Relaxed structures: Fm-3m CaS(100) on P21/c Pb2O3(10-1)

6 cells of CaS(100) on 2 of Pb2O3(10-1), with [001] along [010]; the film is strained by −0.4% and −0.4% in the plane and +0.4% along its normal. The learned potential PET-MAD placed the film on the substrate, for up to three pairs of terminations. DFT then relaxed up to 6 Å on each side of the interface, with the rest of the substrate held and the rest of the film rigid, and the same atoms of each slab alone.

The strained slab of Fm-3m CaS(100) alone (42 Ca and 42 S atoms), relaxed in r2SCAN+rVV10:
84
Lattice="5.6587 0 0 0 16.9805 0 0 0 30.24" pbc="T T F"
S 1.309 0.026 6.559
S 4.139 2.857 6.559
S 1.31 5.687 6.559
S 4.139 8.517 6.559
S 1.31 11.347 6.559
S 4.139 14.177 6.559
Ca 4.139 0.026 6.653
Ca 1.309 2.856 6.653
Ca 4.139 5.686 6.653
Ca 1.31 8.517 6.653
Ca 4.139 11.347 6.653
Ca 1.31 14.177 6.653
Ca 1.308 0.026 9.413
S 4.138 0.027 9.435
S 1.308 2.857 9.435
Ca 4.138 2.857 9.413
Ca 1.309 5.687 9.413
S 4.138 5.687 9.435
S 1.309 8.517 9.435
Ca 4.138 8.517 9.413
Ca 1.309 11.347 9.413
S 4.138 11.347 9.435
S 1.308 14.177 9.435
Ca 4.138 14.177 9.413
S 1.307 0.027 12.267
Ca 4.137 0.027 12.267
Ca 1.307 2.857 12.267
S 4.137 2.857 12.267
S 1.307 5.687 12.267
Ca 4.137 5.687 12.267
Ca 1.307 8.517 12.267
S 4.137 8.517 12.267
S 1.307 11.348 12.267
Ca 4.137 11.348 12.267
Ca 1.307 14.178 12.267
S 4.137 14.178 12.267
Ca 1.307 0.027 15.12
S 4.137 0.027 15.12
S 1.307 2.857 15.12
Ca 4.137 2.857 15.12
Ca 1.307 5.687 15.12
S 4.137 5.687 15.12
S 1.307 8.517 15.12
Ca 4.137 8.517 15.12
Ca 1.307 11.348 15.12
S 4.137 11.348 15.12
S 1.307 14.178 15.12
Ca 4.137 14.178 15.12
S 1.307 0.027 17.974
Ca 4.137 0.027 17.974
Ca 1.307 2.857 17.974
S 4.137 2.857 17.974
S 1.307 5.687 17.974
Ca 4.137 5.687 17.974
Ca 1.307 8.517 17.974
S 4.137 8.517 17.974
S 1.307 11.348 17.974
Ca 4.137 11.348 17.974
Ca 1.307 14.178 17.974
S 4.137 14.178 17.974
Ca 1.311 0.027 20.835
S 4.139 0.028 20.8
S 1.309 2.858 20.8
Ca 4.14 2.857 20.835
Ca 1.311 5.687 20.835
S 4.139 5.688 20.8
S 1.309 8.518 20.8
Ca 4.14 8.517 20.835
Ca 1.311 11.347 20.835
S 4.139 11.348 20.8
S 1.309 14.178 20.8
Ca 4.14 14.177 20.835
Ca 4.141 0.026 23.597
Ca 1.312 2.856 23.597
Ca 4.141 5.686 23.597
Ca 1.312 8.516 23.597
Ca 4.141 11.346 23.597
Ca 1.312 14.176 23.597
S 1.312 0.027 23.68
S 4.141 2.857 23.68
S 1.312 5.688 23.68
S 4.141 8.518 23.68
S 1.312 11.348 23.68
S 4.141 14.178 23.68
